Relaxed surfaces of GeSi11C12 (Pm)

Miller indices refer to the conventional cell with roughly a = 16.0 Å, b = 3.1 Å, c = 5.1 Å, beta = 90.0°. A slab's termination, or an adsorbate's site, needn't be the most stable one. Unless it was free, the lattice is the bulk crystal's, which may come from another functional.

A (100) slab (12 C, 1 Ge and 11 Si atoms), relaxed in r2SCAN with the first 8 atoms held:
24
Lattice="3.0871 0 0 0 5.0704 0 0 0 28.1411" pbc="T T F"
Si 0 2.529 12.279
C 0 4.433 12.284
C 1.544 1.898 13.165
Si 1.544 5.064 13.167
Si 1.544 2.53 14.943
C 1.544 4.434 14.941
C 0 1.899 15.83
Si 0 5.064 15.823
C 0 4.353 7.06
Si 0 2.632 7.205
C 1.544 1.828 7.804
Si 1.544 5.002 7.775
Si 1.544 2.542 9.637
C 1.544 4.433 9.627
C 0 1.89 10.495
Si 0 5.05 10.499
Si 0 2.519 17.616
C 0 4.428 17.606
Si 1.544 0.01 18.463
C 1.544 1.898 18.491
Si 1.544 2.492 20.338
C 1.544 4.357 20.255
Ge 0 0.099 21.004
C 0 1.903 21.091

A (100) slab (12 C, 1 Ge and 11 Si atoms), relaxed in r2SCAN with the first 8 atoms held:
24
Lattice="3.0871 0 0 0 5.0704 0 0 0 28.188" pbc="T T F"
Si 1.544 2.53 12.279
C 1.544 4.434 12.277
C 0 1.899 13.166
Si 0 5.064 13.16
Si 0 2.531 14.945
C 0 4.435 14.932
C 1.544 1.898 15.836
Si 1.544 5.068 15.811
C 1.544 4.353 7.056
Si 1.544 2.631 7.202
C 0 1.828 7.801
Si 0 5.001 7.771
Si 0 2.542 9.634
C 0 4.433 9.621
C 1.544 1.89 10.494
Si 1.544 5.05 10.493
Si 1.544 2.534 17.622
C 1.544 4.409 17.567
Ge 0 0.026 18.505
C 0 1.981 18.525
Si 0 2.48 20.401
C 0 4.359 20.434
Si 1.544 0.102 20.998
C 1.544 1.823 21.101

A (310) slab (48 C, 4 Ge and 44 Si atoms), relaxed in r2SCAN with the first 48 atoms held:
96
Lattice="5.0704 0 0 -0.0042 18.5237 0 0 0 22.8672" pbc="T T F"
C 1.897 1.551 9.647
C 1.898 4.63 9.643
Si 5.064 4.632 9.644
C 1.899 7.71 9.638
Si 5.064 7.704 9.635
Si -0.002 10.772 9.624
C 1.898 10.794 9.636
Ge 0.01 13.892 9.642
C 1.977 13.897 9.645
C 1.893 16.991 9.649
Si 5.063 1.56 9.652
Si 5.064 17.016 9.664
Si 2.529 0.011 10.541
C 4.433 0.026 10.549
Si 2.529 3.091 10.536
C 4.433 3.096 10.539
Si 2.53 6.17 10.531
C 4.434 6.168 10.53
C 4.435 9.239 10.521
Si 2.531 9.251 10.528
Si 2.546 12.333 10.524
C 4.418 12.285 10.497
Si 2.535 15.456 10.546
C 4.424 15.499 10.57
C 1.897 0.008 12.321
Si 5.063 0.017 12.326
C 1.898 3.087 12.316
Si 5.064 3.089 12.317
C 1.899 6.167 12.312
Si 5.064 6.161 12.308
Si -0.002 9.229 12.297
C 1.898 9.251 12.31
Ge 0.01 12.348 12.316
C 1.977 12.353 12.319
C 1.893 15.448 12.323
Si 5.064 15.472 12.337
Si 2.529 1.548 13.21
C 4.433 1.553 13.213
Si 2.53 4.627 13.205
C 4.434 4.625 13.204
Si 2.531 7.707 13.201
C 4.435 7.695 13.194
C 4.418 10.742 13.171
Si 2.546 10.789 13.198
Si 2.535 13.913 13.219
C 4.424 13.955 13.244
Si 2.525 16.992 13.214
C 4.429 17.006 13.222
C 1.815 0.015 7.076
C 1.815 3.092 7.077
C 1.816 6.169 7.073
C 1.816 9.25 7.072
C 1.816 12.334 7.065
C 1.892 15.448 7.071
Ge 0.085 15.456 7.081
Si 0.096 0.032 7.235
Si 0.095 3.097 7.222
Si 0.095 6.168 7.214
Si 0.095 9.242 7.207
Si 0.096 12.314 7.189
C 4.347 13.846 7.735
Si 2.463 1.553 7.798
C 4.358 1.566 7.827
Si 2.463 4.631 7.795
C 4.358 4.634 7.818
Si 2.464 7.71 7.791
C 4.359 7.706 7.809
Si 2.466 10.794 7.786
C 4.36 10.78 7.8
Si 2.481 13.874 7.768
Si 2.472 17.008 7.806
C 4.353 17.037 7.852
C 1.822 1.548 15.036
C 1.821 4.624 15.029
Si 4.997 4.618 15.05
C 1.824 7.704 15.026
C 1.905 10.799 15.042
C 1.823 13.907 15.043
C 1.818 16.992 15.042
Si 4.997 1.55 15.059
Si 5.001 7.685 15.053
Ge 5.018 10.788 15.098
Si 5.001 13.931 15.08
Si 4.993 17.002 15.068
Si 2.629 0.01 15.639
Si 2.628 3.087 15.633
Si 2.628 6.162 15.627
Si 2.637 12.371 15.648
Si 2.626 15.453 15.643
Si 2.638 9.229 15.653
C 4.349 0.015 15.787
C 4.349 3.086 15.778
C 4.348 6.152 15.768
C 4.35 9.18 15.846
C 4.351 12.411 15.825
C 4.346 15.467 15.796

A (210) slab (48 C, 4 Ge and 44 Si atoms), relaxed in r2SCAN with the first 36 atoms held:
96
Lattice="5.0704 0 0 -0.0042 17.1894 0 0 0 25.5835" pbc="T T F"
Si -0.002 13.549 10.773
C 1.898 13.572 10.782
Si 2.539 1.13 10.955
C 4.428 1.176 10.973
C 1.899 10.526 11.264
Si 5.064 10.52 11.261
Si 2.546 15.23 11.42
C 4.418 15.18 11.401
C 1.898 7.485 11.747
Si 5.064 7.487 11.748
Si 2.531 12.187 11.903
C 4.435 12.174 11.898
C 1.897 4.444 12.23
Si 5.063 4.453 12.234
Si 2.53 9.144 12.386
C 4.434 9.142 12.385
C 1.897 1.398 12.712
Si 5.068 1.425 12.722
Si 2.529 6.103 12.869
C 4.433 6.109 12.871
Ge 0.01 15.524 13.187
C 1.977 15.53 13.189
Si 2.529 3.062 13.353
C 4.433 3.077 13.358
Si -0.002 12.44 13.654
C 1.898 12.464 13.663
Si 2.539 0.021 13.836
C 4.428 0.067 13.854
C 1.899 9.418 14.145
Si 5.064 9.411 14.142
Si 2.546 14.122 14.301
C 4.418 14.071 14.282
C 1.898 6.376 14.628
Si 5.064 6.378 14.629
Si 2.531 11.078 14.784
C 4.435 11.065 14.779
C 1.802 3.647 7.007
Si 0.076 3.747 7.219
Ge 0.099 0.597 7.525
C 1.907 0.584 7.513
C 4.336 5.268 7.644
Si 2.604 5.05 7.752
Si 2.492 2.237 7.992
C 4.375 2.278 8.025
C 1.826 14.698 8.002
Si 0.106 14.696 8.129
C 4.36 16.297 8.427
C 1.824 11.651 8.485
Si 2.494 16.33 8.454
Si 0.103 11.664 8.622
C 1.829 8.604 8.969
Si 2.472 13.287 8.954
C 4.367 13.276 8.97
Si 0.104 8.621 9.123
Si 5.04 5.584 9.322
C 1.864 5.582 9.359
Si 2.472 10.242 9.436
C 4.368 10.239 9.454
Si 0.008 2.539 9.846
C 1.903 2.513 9.831
Si 2.498 7.235 9.961
C 4.391 7.212 9.987
Ge 0.028 16.643 10.3
C 1.989 16.642 10.305
Si 2.525 4.165 10.479
C 4.43 4.193 10.479
C 1.895 3.322 15.106
Si 5.06 3.348 15.107
Si 2.55 8.031 15.238
C 4.442 8.029 15.25
C 1.858 0.29 15.6
Si 5.04 0.291 15.633
Si 2.541 4.981 15.732
C 4.44 4.993 15.751
C 1.914 14.415 16.125
C 4.4 1.938 16.231
Ge 5.025 14.411 16.182
Si 2.507 1.929 16.266
Si 2.646 16.068 16.46
Si 5.007 11.341 16.616
C 1.831 11.355 16.586
C 4.364 16.132 16.644
C 1.836 8.311 17.049
Si 2.646 12.958 16.97
Si 5.011 8.309 17.08
C 4.358 12.94 17.172
Si 2.638 9.921 17.411
C 1.84 5.278 17.563
Si 5.014 5.285 17.589
C 4.358 9.933 17.556
Si 0.067 2.473 17.836
C 1.801 2.269 17.938
Si 2.64 6.891 17.894
C 4.361 6.914 18.047
Si 2.609 3.794 18.365
C 4.336 3.875 18.577

A (110) slab (48 C, 4 Ge and 44 Si atoms), relaxed in r2SCAN with the first 32 atoms held:
96
Lattice="5.0704 0 0 -0.0042 16.3366 0 0 0 25.3573" pbc="T T F"
Ge 0.014 0.582 10.995
C 1.982 0.587 10.996
C 1.898 8.751 10.995
Si 5.064 8.752 10.995
Si 2.539 2.356 11.336
C 4.428 2.404 11.345
Si 2.53 10.496 11.331
C 4.434 10.494 11.33
C 1.897 5.842 12.007
Si 5.063 5.853 12.009
Si -0.002 13.964 11.998
C 1.898 13.989 12.003
Si 2.529 7.589 12.343
C 4.433 7.594 12.344
Si 2.546 15.734 12.339
C 4.418 15.68 12.328
C 1.897 2.929 13.018
Si 5.068 2.957 13.024
C 1.899 11.076 13.014
Si 5.064 11.069 13.013
C 4.435 12.809 13.348
Si 2.529 4.68 13.355
C 4.433 4.696 13.358
Si 2.531 12.823 13.35
C 1.982 0.004 14.027
C 1.898 8.167 14.026
Si 5.064 8.169 14.027
Ge 0.01 16.335 14.026
Si 2.539 1.773 14.368
C 4.428 1.821 14.377
Si 2.53 9.913 14.362
C 4.434 9.911 14.362
C 1.807 4.137 7.006
C 1.803 12.259 7.009
Si 0.082 4.273 7.197
Si 0.075 12.367 7.191
C 4.341 5.845 7.348
C 4.338 13.941 7.335
Si 2.609 5.649 7.493
Si 2.605 13.773 7.486
C 1.918 1.208 8.041
Ge 0.105 1.224 8.078
C 1.834 9.355 8.06
Si 2.497 2.923 8.223
C 4.381 2.969 8.249
Si 0.108 9.404 8.212
Si 2.484 11.044 8.224
C 4.38 11.051 8.244
Si 5.043 6.451 8.945
Si 5.045 14.565 8.923
C 1.867 6.454 8.981
C 1.864 14.602 8.965
Si 2.524 0 9.259
Si 2.503 8.187 9.283
C 4.396 8.168 9.312
C 4.386 16.27 9.255
Si 0.009 3.546 9.998
C 1.904 3.517 9.985
Si 0.005 11.668 9.996
C 1.905 11.664 9.983
Si 2.527 5.258 10.333
C 4.432 5.286 10.328
Si 2.526 13.404 10.325
C 4.432 13.408 10.316
C 1.896 5.245 15.037
Si 5.061 5.271 15.033
C 1.894 13.396 15.03
Si 5.063 13.392 15.031
Si 2.541 6.99 15.359
C 4.441 7.006 15.377
Si 2.553 15.135 15.369
C 4.426 15.102 15.402
C 1.86 10.502 16.047
C 1.864 2.345 16.059
Si 5.045 2.351 16.092
Si 5.037 10.476 16.078
Si 2.51 4.078 16.424
C 4.404 4.08 16.389
Si 2.508 12.226 16.412
C 4.401 12.208 16.389
C 1.846 7.609 17.113
Si 5.019 7.619 17.136
Si 2.643 9.259 17.145
C 1.929 15.76 17.141
Si 2.656 1.109 17.162
Ge 5.041 15.774 17.214
C 4.374 1.212 17.341
C 4.369 9.308 17.301
Si 0.071 4.893 17.872
Si 0.066 12.999 17.893
C 1.805 4.711 18.008
C 1.802 12.846 17.999
Si 2.613 6.287 18.16
Si 2.625 14.406 18.202
C 4.34 6.405 18.354
C 4.339 14.478 18.477

A (010) slab (96 C, 8 Ge and 88 Si atoms), relaxed in r2SCAN:
192
Lattice="5.0704 0 0 -0.0084 32.0845 0 0 0 26.2485" pbc="T T F"
C 1.901 1.776 6.948
Ge 0.087 1.886 7.002
C 4.353 3.58 6.968
C 1.819 7.156 6.981
C 4.354 8.884 6.973
C 1.812 12.499 6.982
C 4.348 14.214 6.951
Si 0.085 7.305 7.146
Si 2.621 8.736 7.147
Si 0.079 12.641 7.144
Si 2.621 14.076 7.127
Si 2.63 3.389 7.153
C 4.378 0.743 8.355
Si 2.511 0.787 8.384
Si 5.06 4.475 8.417
Si 2.517 6.23 8.422
C 1.876 9.818 8.45
Si 5.051 9.804 8.418
Si 2.516 11.576 8.418
C 4.41 11.559 8.447
C 1.856 15.183 8.407
Si 5.031 15.186 8.366
C 1.878 4.467 8.455
C 4.413 6.228 8.451
C 4.378 16.876 8.464
C 1.817 20.562 8.577
C 4.352 22.305 8.579
C 1.814 25.875 8.599
C 4.349 27.599 8.596
C 1.837 31.193 8.608
Si 2.662 16.812 8.678
Si 0.086 20.728 8.744
Si 0.111 31.241 8.732
Si 2.62 22.142 8.756
Si 0.081 26.021 8.767
Si 2.615 27.456 8.772
Ge 0.03 1.772 9.991
C 1.998 1.764 9.999
Si 2.546 3.564 10.019
C 4.436 3.625 10.005
Si 0.002 7.14 10.012
C 1.906 7.119 10.008
Si 2.537 8.904 10.01
C 4.441 8.919 10.003
Si 0 12.475 10.005
C 1.905 12.465 10.001
Si 2.548 14.241 10.009
C 4.449 14.25 9.985
Ge -0.003 17.832 9.956
C 1.955 17.844 10.021
Si 2.523 19.634 10.012
C 4.405 19.664 10.044
Si 5.047 23.201 10.04
Si 2.512 24.962 10.047
Si 5.047 28.505 10.046
Si 2.51 30.288 10.041
C 1.872 23.206 10.071
C 4.407 24.952 10.077
C 1.872 28.529 10.08
C 4.403 30.262 10.074
Si 2.536 6.24 11.547
C 4.439 6.252 11.544
Si -0.001 9.803 11.538
C 1.903 9.803 11.538
Si 2.537 11.581 11.539
C 4.439 11.577 11.537
Si 0 15.127 11.532
C 1.904 15.148 11.536
C 4.429 0.81 11.552
Si 2.551 0.859 11.561
Si 0.007 4.481 11.551
C 1.905 4.458 11.553
Si 2.559 16.921 11.584
C 4.429 16.88 11.564
Si 0.001 20.539 11.614
C 1.901 20.498 11.607
Si 2.533 22.286 11.626
C 4.437 22.313 11.62
C 1.901 25.84 11.634
Si -0.003 25.854 11.639
Si 2.531 27.62 11.639
C 4.435 27.632 11.633
Si 0.008 31.15 11.624
C 1.901 31.167 11.624
Ge 0.022 1.776 13.118
C 1.991 1.781 13.115
Si 2.546 3.58 13.102
C 4.435 3.628 13.101
Si -0.001 7.142 13.087
C 1.903 7.134 13.088
Si 2.535 8.913 13.082
C 4.438 8.916 13.082
Si 0 12.467 13.078
C 1.903 12.473 13.079
C 4.441 14.24 13.082
Si 2.538 14.25 13.084
Ge 0.018 17.818 13.13
C 1.987 17.823 13.134
Si 2.542 19.622 13.146
C 4.43 19.671 13.147
Si -0.005 23.184 13.162
C 1.899 23.176 13.161
Si 2.531 24.955 13.166
C 4.434 24.959 13.167
Si -0.004 28.509 13.17
C 1.899 28.515 13.17
Si 2.534 30.293 13.165
C 4.437 30.282 13.167
Si 0.005 4.497 14.635
C 1.905 4.456 14.641
Si 2.538 6.244 14.623
C 4.441 6.271 14.629
Si 0.001 9.812 14.61
C 1.905 9.798 14.615
Si 2.535 11.578 14.61
C 4.44 11.589 14.616
Si 0.012 15.107 14.625
C 1.905 15.125 14.624
C 4.433 0.838 14.685
Si 2.563 0.878 14.664
Si 2.547 16.901 14.688
C 4.425 16.852 14.696
Si 0.003 20.524 14.697
C 1.901 20.5 14.696
Si 2.531 22.282 14.702
C 4.435 22.295 14.704
Si -0.005 25.845 14.711
C 1.899 25.845 14.711
Si 2.533 27.623 14.709
C 4.435 27.62 14.712
Si -0.004 31.169 14.716
C 1.899 31.19 14.712
C 1.96 1.802 16.227
Si 2.528 3.592 16.236
C 4.41 3.622 16.205
C 1.877 7.164 16.178
Si 5.051 7.158 16.209
Si 2.516 8.919 16.202
C 4.411 8.909 16.171
C 1.876 12.486 16.169
Si 5.051 12.463 16.203
Si 2.514 14.246 16.208
C 4.407 14.22 16.175
C 1.994 17.806 16.25
Si 2.542 19.606 16.23
C 4.432 19.667 16.244
Si -0.002 23.182 16.237
C 1.902 23.162 16.241
Si 2.533 24.946 16.238
C 4.437 24.962 16.245
Si -0.004 28.518 16.244
C 1.901 28.507 16.248
Si 2.544 30.283 16.24
Ge 0.001 1.79 16.292
Ge 0.026 17.814 16.257
C 4.444 30.292 16.263
Si 0.09 4.686 17.505
Si 2.624 6.1 17.492
Si 0.085 9.978 17.481
Si 2.619 11.414 17.477
Si 0.115 15.199 17.517
Si 2.666 0.769 17.571
C 1.819 9.833 17.649
C 1.841 15.151 17.641
C 1.822 4.52 17.672
C 4.356 6.262 17.669
C 4.353 11.557 17.653
C 4.383 0.834 17.785
C 1.873 20.509 17.793
Si 5.056 20.517 17.832
Si 2.513 22.273 17.827
C 4.409 22.27 17.798
Si 5.047 25.846 17.831
C 1.872 25.86 17.799
Si 2.512 27.618 17.83
C 4.406 27.601 17.801
C 1.852 31.225 17.841
Si 2.507 16.829 17.865
C 4.374 16.786 17.894
Si 5.027 31.228 17.883
Si 2.626 19.431 19.095
Si 0.081 23.347 19.102
Si 2.617 24.779 19.101
Si 0.075 28.683 19.104
Si 2.616 30.118 19.121
Ge 0.083 17.929 19.247
C 1.896 17.818 19.3
C 4.349 19.623 19.28
C 1.815 23.198 19.267
C 4.35 24.927 19.276
C 1.808 28.542 19.267
C 4.343 30.256 19.297
